Relaxed structures from a DFT study of Te at the Σ9 (221)[1-10] symmetric tilt grain boundary in fcc Cu

They can include metastable forms and reference structures, such as a clean host or a free molecule. Learned potentials proposed many of the starting structures, and made any amorphous part.

A periodic cell (Cu159Te), relaxed in r2SCAN with the first 24 atoms held:
160
Lattice="5.0567 7.5851 0 -5.0567 7.5851 0 0 0 24.3459" pbc="T T T"
Cu 0 0.867 0.545
Cu -2.528 8.452 0.545
Cu 0 8.452 0.545
Cu 2.528 8.452 0.545
Cu -1.264 2.915 1.049
Cu 1.264 2.915 1.049
Cu -1.264 10.5 1.049
Cu 1.264 10.5 1.049
Cu -2.529 5.087 1.557
Cu 0 5.087 1.557
Cu 2.529 5.087 1.557
Cu 0 12.672 1.557
Cu -3.793 8.88 22.789
Cu -1.264 8.88 22.789
Cu 1.264 8.88 22.789
Cu 3.793 8.88 22.789
Cu -2.529 6.708 23.297
Cu 0 6.707 23.297
Cu 2.529 6.708 23.297
Cu 0 14.293 23.297
Cu -1.264 4.66 23.801
Cu 1.264 4.66 23.801
Cu -1.264 12.245 23.801
Cu 1.264 12.245 23.801
Cu -3.789 7.144 2.207
Cu -1.261 7.141 2.203
Cu 1.267 7.143 2.206
Cu 3.796 7.144 2.211
Cu -2.521 9.266 2.847
Cu 0.007 9.265 2.846
Cu 0.007 1.677 2.855
Cu 2.536 9.262 2.854
Cu -1.257 3.813 3.375
Cu 1.271 3.814 3.377
Cu -1.257 11.403 3.379
Cu 1.273 11.399 3.377
Cu -2.52 5.904 3.971
Cu 0.01 5.904 3.97
Cu 2.538 5.912 3.98
Cu 0.008 13.497 3.98
Cu -3.781 8.003 4.604
Cu -1.252 7.993 4.582
Cu 1.278 8.002 4.603
Cu 3.805 8.005 4.619
Cu 0.012 2.548 5.183
Cu -2.52 10.131 5.172
Cu 0.018 10.13 5.171
Cu 2.545 10.135 5.183
Cu -1.25 4.655 5.754
Cu 1.276 4.662 5.751
Cu -1.249 12.245 5.764
Cu 1.283 12.247 5.752
Cu -2.516 6.743 6.365
Cu 0.024 6.742 6.364
Cu 2.55 6.751 6.388
Cu 0.015 14.337 6.389
Cu -1.244 8.827 6.89
Cu -3.797 8.858 6.966
Cu 1.307 8.855 6.965
Cu 3.812 8.864 6.983
Cu 0.01 3.417 7.543
Cu -2.542 11.011 7.511
Cu 0.054 11.01 7.511
Cu 2.558 10.999 7.545
Cu -1.243 5.512 8.151
Cu 1.295 5.5 8.161
Cu -1.241 13.103 8.176
Cu 1.279 13.086 8.161
Cu 0.01 0.018 8.794
Cu -2.557 7.536 8.756
Cu 0.076 7.535 8.755
Cu 2.567 7.599 8.794
Cu -1.239 2.157 9.327
Cu 1.195 2.158 9.343
Cu 1.383 9.734 9.346
Te -1.24 9.671 9.437
Cu -2.487 4.323 9.949
Cu 0.014 4.325 9.949
Cu 2.513 4.384 10.014
Cu 0.073 11.967 10.012
Cu -3.746 6.403 10.615
Cu -1.238 6.394 10.61
Cu 1.271 6.402 10.616
Cu 3.821 6.374 10.625
Cu 0.026 0.921 11.19
Cu 2.578 8.504 11.191
Cu -1.229 2.981 11.618
Cu 1.244 3.022 11.648
Cu -2.551 8.513 11.564
Cu 0.099 8.512 11.556
Cu 1.355 10.607 11.645
Cu -1.227 10.667 11.744
Cu -2.499 6.516 12.739
Cu -0.004 6.519 12.74
Cu 2.526 6.68 12.723
Cu 0.031 14.264 12.722
Cu 1.315 4.616 13.342
Cu 1.239 12.198 13.339
Cu -1.251 4.548 13.35
Cu -1.252 12.288 13.364
Cu 0.023 2.421 13.74
Cu 2.548 10.003 13.739
Cu -2.51 10.058 13.761
Cu 0.025 10.052 13.763
Cu -1.249 7.976 14.33
Cu -3.75 7.97 14.375
Cu 1.253 7.968 14.378
Cu 3.809 7.966 14.403
Cu -2.509 5.863 15.088
Cu 0.006 5.864 15.089
Cu 2.531 5.903 15.096
Cu 0.025 13.488 15.094
Cu -1.25 3.705 15.623
Cu 1.276 3.726 15.616
Cu -1.249 11.329 15.616
Cu 1.282 11.31 15.615
Cu 0.021 1.623 16.17
Cu -2.507 9.221 16.165
Cu 0.004 9.219 16.167
Cu 2.534 9.207 16.171
Cu -3.773 7.15 16.823
Cu 1.266 7.149 16.825
Cu 3.803 7.148 16.834
Cu -1.254 7.15 16.806
Cu -2.515 5.017 17.403
Cu 0.008 5.017 17.403
Cu 2.537 5.021 17.403
Cu 0.014 12.606 17.402
Cu -1.255 2.896 17.97
Cu 1.274 2.901 17.967
Cu -1.254 10.492 17.967
Cu 1.273 10.486 17.967
Cu 0.011 0.826 18.594
Cu -2.518 8.414 18.589
Cu 0.005 8.413 18.589
Cu 2.534 8.41 18.595
Cu -3.784 6.309 19.177
Cu -1.257 6.312 19.172
Cu 1.271 6.309 19.177
Cu 3.801 6.307 19.179
Cu -2.521 4.178 19.742
Cu 0.006 4.178 19.742
Cu 2.535 4.179 19.743
Cu 0.008 11.764 19.742
Cu -1.26 2.092 20.372
Cu 1.269 2.093 20.371
Cu -1.26 9.679 20.37
Cu 1.268 9.677 20.372
Cu -5.052 7.59 20.973
Cu -2.524 7.591 20.971
Cu 0.004 7.591 20.972
Cu 2.533 7.59 20.974
Cu -1.261 5.457 21.493
Cu 1.268 5.456 21.495
Cu -1.261 13.041 21.496
Cu 1.268 13.041 21.495
Cu 0.001 3.342 22.14
Cu -2.527 10.928 22.139
Cu 0.001 10.928 22.139
Cu 2.53 10.928 22.139

A slab (Cu160Te), relaxed in r2SCAN with the first 24 atoms held:
161
Lattice="5.0567 7.5851 0 -5.0567 7.5851 0 0 0 36.21" pbc="T T F"
Cu -3.795 8.882 16.549
Cu -1.267 8.882 16.549
Cu 1.262 8.882 16.549
Cu 3.79 8.882 16.549
Cu -2.531 6.708 17.066
Cu -0.002 6.707 17.066
Cu 2.526 6.708 17.066
Cu -0.002 14.293 17.066
Cu -1.267 4.665 17.564
Cu 1.262 4.665 17.564
Cu -1.267 12.25 17.564
Cu 1.262 12.25 17.564
Cu -0.002 0.872 18.65
Cu -2.531 8.457 18.65
Cu -0.002 8.457 18.65
Cu 2.526 8.457 18.65
Cu -1.267 2.915 19.148
Cu 1.262 2.915 19.148
Cu -1.267 10.5 19.148
Cu 1.262 10.5 19.148
Cu -2.531 5.089 19.665
Cu -0.002 5.089 19.665
Cu 2.526 5.089 19.665
Cu -0.002 12.674 19.665
Te -3.793 8.822 5.553
Cu -2.502 6.739 6.435
Cu -0.02 14.321 6.434
Cu 0.014 6.703 6.487
Cu 2.522 6.703 6.486
Cu 1.268 4.632 6.984
Cu -1.279 4.658 6.994
Cu -1.243 12.242 6.994
Cu 1.268 12.232 7.006
Cu -0.022 2.539 7.487
Cu -2.499 10.123 7.486
Cu 0.015 10.138 7.557
Cu 2.52 10.139 7.556
Cu -1.234 8.044 8.145
Cu 3.772 8.044 8.144
Cu 1.269 8.06 8.115
Cu -3.789 8.035 8.195
Cu -2.521 5.912 8.769
Cu 0.008 5.905 8.772
Cu 2.529 5.905 8.771
Cu 0 13.497 8.769
Cu -1.242 3.764 9.325
Cu 1.268 3.772 9.328
Cu -1.28 11.348 9.325
Cu 1.268 11.374 9.355
Cu 0.002 1.685 9.942
Cu -2.523 9.269 9.942
Cu 0.005 9.265 9.938
Cu 2.532 9.265 9.937
Cu -3.791 7.17 10.537
Cu -1.264 7.168 10.538
Cu 1.267 7.169 10.538
Cu 3.797 7.168 10.537
Cu -2.52 5.046 11.12
Cu 0 5.052 11.12
Cu 2.531 5.053 11.119
Cu -0.006 12.63 11.119
Cu -1.264 2.941 11.724
Cu 1.266 2.946 11.72
Cu -1.262 10.526 11.723
Cu 1.266 10.523 11.716
Cu 0.001 0.846 12.335
Cu -2.527 8.431 12.335
Cu 0 8.43 12.331
Cu 2.531 8.43 12.33
Cu -3.791 6.326 12.903
Cu -1.264 6.329 12.912
Cu 1.266 6.326 12.914
Cu 3.796 6.328 12.912
Cu -2.53 4.203 13.49
Cu -0.001 4.205 13.489
Cu 2.531 4.205 13.489
Cu 0.003 11.788 13.49
Cu -1.264 2.107 14.122
Cu 1.264 2.107 14.119
Cu -1.264 9.692 14.123
Cu 1.265 9.691 14.118
Cu 0 0.015 14.722
Cu -2.53 7.6 14.722
Cu -0.001 7.601 14.721
Cu 2.528 7.601 14.721
Cu -1.266 5.47 15.247
Cu 1.263 5.471 15.25
Cu -1.264 13.056 15.247
Cu 1.263 13.057 15.247
Cu 0 3.353 15.891
Cu -2.53 10.937 15.89
Cu 0 10.937 15.891
Cu 2.527 10.938 15.891
Cu -3.794 7.144 20.324
Cu -1.266 7.145 20.324
Cu 1.263 7.145 20.324
Cu 3.792 7.145 20.324
Cu -0.002 1.678 20.967
Cu -2.53 9.263 20.967
Cu -0.002 9.263 20.967
Cu 2.527 9.263 20.967
Cu -1.266 3.81 21.491
Cu 1.263 3.81 21.492
Cu -1.266 11.395 21.492
Cu 1.263 11.395 21.492
Cu -2.529 5.901 22.096
Cu -0.001 5.901 22.095
Cu 2.528 5.901 22.095
Cu -0.001 13.486 22.096
Cu -3.794 7.996 22.726
Cu -1.265 7.996 22.726
Cu 1.263 7.996 22.726
Cu 3.791 7.996 22.726
Cu -0.001 2.538 23.301
Cu -2.529 10.123 23.301
Cu 0 10.122 23.301
Cu 2.528 10.123 23.301
Cu -1.265 4.64 23.881
Cu 1.263 4.64 23.882
Cu -1.265 12.226 23.881
Cu 1.263 12.226 23.882
Cu -2.529 6.733 24.5
Cu -0.001 6.733 24.5
Cu 2.527 6.733 24.5
Cu -0.001 14.318 24.5
Cu -3.793 8.848 25.09
Cu -1.265 8.847 25.09
Cu 1.264 8.847 25.09
Cu 3.792 8.847 25.09
Cu 0 3.382 25.674
Cu -2.528 10.967 25.674
Cu 0 10.967 25.674
Cu 2.529 10.967 25.674
Cu -1.263 5.468 26.283
Cu 1.266 5.468 26.283
Cu -1.263 13.054 26.283
Cu 1.265 13.054 26.283
Cu -2.528 7.577 26.872
Cu 0.001 7.576 26.872
Cu 2.529 7.577 26.872
Cu 0.001 15.162 26.872
Cu -1.263 2.126 27.435
Cu 1.266 2.126 27.435
Cu -1.263 9.711 27.435
Cu 1.266 9.711 27.435
Cu -2.527 4.263 28.102
Cu 0.001 4.263 28.102
Cu 2.53 4.263 28.102
Cu 0.001 11.848 28.102
Cu -3.791 6.336 28.665
Cu -1.263 6.337 28.665
Cu 1.266 6.336 28.666
Cu 3.794 6.336 28.665
Cu 0.001 0.837 29.218
Cu -2.527 8.422 29.218
Cu 0.001 8.422 29.217
Cu 2.53 8.422 29.218
Cu -1.263 2.909 29.728
Cu 1.265 2.909 29.728
Cu -1.263 10.494 29.728
Cu 1.265 10.494 29.728

A slab (Cu159Te), relaxed in r2SCAN with the first 24 atoms held:
160
Lattice="5.0567 7.5851 0 -5.0567 7.5851 0 0 0 36.21" pbc="T T F"
Cu -3.795 8.882 16.549
Cu -1.267 8.882 16.549
Cu 1.262 8.882 16.549
Cu 3.79 8.882 16.549
Cu -2.531 6.708 17.066
Cu -0.002 6.707 17.066
Cu 2.526 6.708 17.066
Cu -0.002 14.293 17.066
Cu -1.267 4.665 17.564
Cu 1.262 4.665 17.564
Cu -1.267 12.25 17.564
Cu 1.262 12.25 17.564
Cu -0.002 0.872 18.65
Cu -2.531 8.457 18.65
Cu -0.002 8.457 18.65
Cu 2.526 8.457 18.65
Cu -1.267 2.915 19.148
Cu 1.262 2.915 19.148
Cu -1.267 10.5 19.148
Cu 1.262 10.5 19.148
Cu -2.531 5.089 19.665
Cu -0.002 5.089 19.665
Cu 2.526 5.089 19.665
Cu -0.002 12.674 19.665
Cu -2.526 6.702 6.481
Cu 0.003 6.702 6.48
Cu 2.531 6.702 6.48
Cu 0.002 14.287 6.48
Cu -1.262 4.631 6.993
Cu 1.267 4.631 6.991
Cu -1.262 12.216 6.991
Cu 1.266 12.216 6.992
Cu 0.003 2.545 7.545
Cu -2.526 10.13 7.545
Cu 0.003 10.13 7.545
Cu 2.531 10.131 7.546
Cu -3.79 8.056 8.107
Cu -1.261 8.056 8.107
Cu 1.267 8.056 8.107
Cu 3.795 8.056 8.107
Cu -2.526 5.919 8.775
Cu 0.003 5.919 8.775
Cu 2.531 5.919 8.774
Cu 0.003 13.505 8.775
Cu -1.262 3.785 9.34
Cu 1.267 3.785 9.339
Cu -1.262 11.37 9.338
Cu 1.266 11.37 9.339
Cu 0.003 1.677 9.927
Cu -2.526 9.262 9.927
Cu 0.003 9.262 9.928
Cu 2.531 9.262 9.927
Cu -3.791 7.175 10.537
Cu -1.262 7.175 10.536
Cu 1.266 7.176 10.537
Cu 3.794 7.176 10.537
Cu -2.528 5.056 11.122
Cu 0.001 5.056 11.122
Cu 2.529 5.056 11.121
Cu 0.001 12.641 11.121
Cu -1.264 2.941 11.712
Cu 1.265 2.941 11.711
Cu -1.264 10.527 11.71
Cu 1.265 10.526 11.711
Cu 0 0.849 12.329
Cu -2.528 8.434 12.33
Cu 0 8.434 12.33
Cu 2.529 8.434 12.329
Cu -3.792 6.331 12.912
Cu -1.263 6.331 12.912
Cu 1.265 6.331 12.912
Cu 3.793 6.33 12.91
Cu -2.528 4.204 13.488
Cu 0 4.204 13.487
Cu 2.528 4.204 13.486
Cu 0 11.789 13.486
Cu -1.264 2.109 14.118
Cu 1.264 2.109 14.117
Cu -1.264 9.695 14.117
Cu 1.264 9.694 14.118
Cu -0.001 0.018 14.72
Cu -2.529 7.604 14.722
Cu -0.001 7.604 14.722
Cu 2.529 7.603 14.72
Cu -1.266 5.472 15.247
Cu 1.263 5.471 15.246
Cu -1.265 13.056 15.246
Cu 1.262 13.056 15.247
Cu -0.001 3.353 15.89
Cu -2.53 10.938 15.89
Cu -0.002 10.938 15.89
Cu 2.528 10.938 15.89
Cu -3.794 7.144 20.324
Cu -1.266 7.147 20.33
Cu 1.261 7.145 20.324
Cu 3.79 7.144 20.323
Cu -0.002 1.677 20.965
Cu -2.529 9.261 20.969
Cu -0.003 9.261 20.968
Cu 2.527 9.261 20.966
Cu -1.266 3.808 21.492
Cu 1.261 3.808 21.49
Cu -1.265 11.396 21.493
Cu 1.264 11.393 21.49
Cu -2.53 5.902 22.098
Cu -0.001 5.902 22.097
Cu 2.525 5.901 22.096
Cu 0 13.486 22.096
Cu -3.791 7.996 22.727
Cu -1.265 7.995 22.745
Cu 1.262 7.996 22.727
Cu 3.792 7.995 22.726
Cu 0.001 2.535 23.3
Cu -2.528 10.124 23.303
Cu -0.002 10.123 23.303
Cu 2.528 10.12 23.3
Cu -1.265 4.643 23.875
Cu 1.264 4.639 23.883
Cu -1.265 12.226 23.887
Cu 1.262 12.224 23.883
Cu -2.535 6.73 24.513
Cu 0.005 6.731 24.513
Cu 2.528 6.731 24.5
Cu -0.001 14.316 24.5
Cu -3.793 8.847 25.09
Cu 1.263 8.847 25.089
Cu 3.792 8.847 25.09
Cu -1.265 8.851 25.107
Cu -0.002 3.385 25.668
Cu -2.529 10.964 25.684
Cu 0 10.964 25.684
Cu 2.531 10.97 25.668
Cu -1.264 5.471 26.273
Cu 1.275 5.462 26.293
Cu -1.263 13.044 26.29
Cu 1.255 13.046 26.293
Cu -2.526 7.59 26.885
Cu -0.002 7.59 26.885
Cu 2.528 7.575 26.866
Cu 0 15.161 26.866
Cu -1.263 2.126 27.424
Cu 1.256 2.127 27.434
Cu 1.274 9.713 27.434
Cu -1.264 9.736 27.463
Cu -2.527 4.264 28.09
Cu -0.001 4.264 28.089
Cu 2.532 4.26 28.127
Cu -0.003 11.844 28.127
Cu 3.793 6.358 28.644
Cu -3.784 6.347 28.662
Cu -1.263 6.333 28.654
Cu 1.257 6.348 28.661
Cu -0.003 0.835 29.205
Cu -2.531 8.421 29.234
Cu 0.006 8.421 29.233
Cu 2.535 8.42 29.204
Cu -1.262 2.91 29.715
Cu 1.199 2.92 29.759
Cu 1.333 10.506 29.759
Te -1.262 10.551 30.295

A slab (Cu160Te), relaxed in r2SCAN with the first 24 atoms held:
161
Lattice="5.0567 7.5851 0 -5.0567 7.5851 0 0 0 36.21" pbc="T T F"
Cu -3.795 8.882 16.549
Cu -1.267 8.882 16.549
Cu 1.262 8.882 16.549
Cu 3.79 8.882 16.549
Cu -2.531 6.708 17.066
Cu -0.002 6.707 17.066
Cu 2.526 6.708 17.066
Cu -0.002 14.293 17.066
Cu -1.267 4.665 17.564
Cu 1.262 4.665 17.564
Cu -1.267 12.25 17.564
Cu 1.262 12.25 17.564
Cu -0.002 0.872 18.65
Cu -2.531 8.457 18.65
Cu -0.002 8.457 18.65
Cu 2.526 8.457 18.65
Cu -1.267 2.915 19.148
Cu 1.262 2.915 19.148
Cu -1.267 10.5 19.148
Cu 1.262 10.5 19.148
Cu -2.531 5.089 19.665
Cu -0.002 5.089 19.665
Cu 2.526 5.089 19.665
Cu -0.002 12.674 19.665
Te 1.26 5.577 4.66
Cu -0.058 6.789 6.419
Cu 2.59 6.785 6.416
Cu -2.548 6.718 6.49
Cu 0.024 14.303 6.489
Cu -1.263 4.633 6.975
Cu 1.268 4.559 6.972
Cu -1.258 12.218 6.977
Cu 1.267 12.211 6.991
Cu 0.004 10.12 7.549
Cu 2.53 10.121 7.549
Cu -0.009 2.514 7.561
Cu -2.514 10.1 7.563
Cu -1.257 8.042 8.128
Cu 3.79 8.041 8.126
Cu -3.79 8.051 8.135
Cu 1.266 8.051 8.128
Cu -2.515 5.911 8.769
Cu 0.012 5.927 8.753
Cu 2.523 5.927 8.753
Cu -0.006 13.497 8.769
Cu -1.254 3.79 9.322
Cu 1.267 3.796 9.317
Cu -1.269 11.375 9.323
Cu 1.267 11.366 9.339
Cu 0.004 1.677 9.941
Cu -2.527 9.262 9.942
Cu 0.001 9.266 9.937
Cu 2.533 9.266 9.937
Cu -3.791 7.167 10.533
Cu -1.262 7.172 10.545
Cu 1.266 7.174 10.543
Cu 3.795 7.172 10.544
Cu -2.526 5.054 11.118
Cu 0.001 5.055 11.117
Cu 2.53 5.056 11.117
Cu 0 12.639 11.117
Cu -1.261 2.945 11.707
Cu 1.266 2.947 11.709
Cu -1.265 10.531 11.707
Cu 1.266 10.527 11.715
Cu 0.004 0.848 12.332
Cu -2.531 8.433 12.332
Cu 0 8.434 12.333
Cu 2.529 8.434 12.334
Cu -3.791 6.329 12.912
Cu -1.263 6.329 12.912
Cu 1.265 6.327 12.911
Cu 3.794 6.329 12.912
Cu -2.527 4.203 13.485
Cu 0 4.204 13.487
Cu 2.529 4.204 13.486
Cu 0.001 11.789 13.485
Cu -1.263 2.11 14.115
Cu 1.264 2.11 14.118
Cu -1.267 9.695 14.115
Cu 1.264 9.694 14.119
Cu -0.001 0.017 14.722
Cu -2.529 7.602 14.723
Cu 0 7.602 14.723
Cu 2.528 7.601 14.722
Cu -1.266 5.471 15.247
Cu 1.264 5.47 15.248
Cu -1.264 13.056 15.246
Cu 1.263 13.055 15.247
Cu -0.001 3.353 15.891
Cu -2.53 10.939 15.889
Cu -0.002 10.938 15.889
Cu 2.528 10.938 15.889
Cu -3.793 7.145 20.325
Cu -1.265 7.145 20.325
Cu 1.263 7.145 20.325
Cu 3.792 7.145 20.325
Cu -0.001 1.678 20.967
Cu -2.529 9.263 20.968
Cu 0 9.263 20.968
Cu 2.527 9.263 20.967
Cu -1.264 3.81 21.493
Cu 1.264 3.81 21.493
Cu -1.265 11.395 21.493
Cu 1.264 11.395 21.493
Cu -2.528 5.901 22.097
Cu 0 5.901 22.097
Cu 2.528 5.901 22.097
Cu 0 13.486 22.097
Cu -3.792 7.995 22.728
Cu -1.264 7.995 22.727
Cu 1.264 7.995 22.728
Cu 3.792 7.995 22.727
Cu 0.001 2.537 23.303
Cu -2.528 10.122 23.303
Cu 0.001 10.122 23.303
Cu 2.529 10.122 23.302
Cu -1.263 4.64 23.885
Cu 1.265 4.639 23.884
Cu -1.264 12.225 23.885
Cu 1.265 12.225 23.884
Cu -2.527 6.733 24.503
Cu 0.001 6.732 24.503
Cu 2.529 6.732 24.503
Cu 0.001 14.318 24.503
Cu -3.792 8.847 25.093
Cu -1.263 8.847 25.093
Cu 1.265 8.847 25.092
Cu 3.794 8.847 25.092
Cu 0.002 3.381 25.678
Cu -2.527 10.966 25.678
Cu 0.002 10.966 25.677
Cu 2.53 10.966 25.676
Cu -1.261 5.468 26.287
Cu 1.267 5.467 26.287
Cu -1.261 13.053 26.287
Cu 1.267 13.053 26.286
Cu -2.525 7.577 26.876
Cu 0.003 7.576 26.875
Cu 2.531 7.576 26.875
Cu 0.003 15.161 26.875
Cu -1.261 2.125 27.439
Cu 1.267 2.125 27.44
Cu -1.261 9.71 27.44
Cu 1.268 9.71 27.439
Cu -2.525 4.262 28.106
Cu 0.003 4.262 28.107
Cu 2.531 4.262 28.107
Cu 0.003 11.847 28.106
Cu -3.79 6.336 28.668
Cu -1.261 6.336 28.668
Cu 1.267 6.336 28.669
Cu 3.796 6.336 28.668
Cu 0.003 0.837 29.222
Cu -2.526 8.422 29.223
Cu 0.003 8.421 29.223
Cu 2.531 8.421 29.222
Cu -1.261 2.907 29.732
Cu 1.267 2.908 29.734
Cu -1.262 10.492 29.734
Cu 1.267 10.492 29.733
